Relaxed crystal structures

OsP4 (C2221), relaxed in r2SCAN:
{"group": "C222_1", "cell": {"a": 5.129, "b": 10.663, "c": 5.718}, "sites": [["Os", "4b", 0, 0.1697, 0.25], ["P", "8c", 0.1763, 0.1806, 0.6408], ["P", "8c", 0.2968, 0.0116, 0.1931]]}

OsSi2P4 (Cmc21), relaxed in r2SCAN:
{"group": "Cmc2_1", "cell": {"a": 7.319, "b": 6.499, "c": 9.682}, "sites": [["Os", "4a", 0, 0.1203, 0], ["Si", "8b", 0.2342, 0.0625, 0.1699], ["P", "8b", 0.2274, 0.1887, 0.8277], ["P", "4a", 0, 0.4807, 0.0681], ["P", "4a", 0, 0.7591, 0.9305]]}

OsSi2P4 (Pmn21), relaxed in r2SCAN:
{"group": "Pmn2_1", "cell": {"a": 7.262, "b": 5.484, "c": 5.817}, "sites": [["Os", "2a", 0, -0.0027, 0], ["Si", "4b", 0.2249, 0.2967, 0.9312], ["P", "4b", 0.2337, 0.6932, 0.0457], ["P", "2a", 0, 0.1502, 0.3808], ["P", "2a", 0, 0.8391, 0.6047]]}

OsSi3P3H (Cmc21), relaxed in r2SCAN:
{"group": "Cmc2_1", "cell": {"a": 7.465, "b": 6.615, "c": 9.809}, "sites": [["Os", "4a", 0, 0.8639, 0], ["Si", "8b", 0.2295, 0.8251, 0.1689], ["P", "8b", 0.2409, 0.9257, 0.8234], ["P", "4a", 0, 0.2462, 0.0687], ["Si", "4a", 0, 0.5141, 0.923], ["H", "4a", 0, 0.6693, 0.0978]]}

OsSi2AsP3 (Cmc21), relaxed in r2SCAN:
{"group": "Cmc2_1", "cell": {"a": 7.378, "b": 6.624, "c": 9.733}, "sites": [["Os", "4a", 0, 0.8683, 0], ["Si", "8b", 0.2111, 0.8149, 0.179], ["P", "8b", 0.2444, 0.9354, 0.8337], ["As", "4a", 0, 0.2431, 0.0809], ["P", "4a", 0, 0.5297, 0.9375]]}
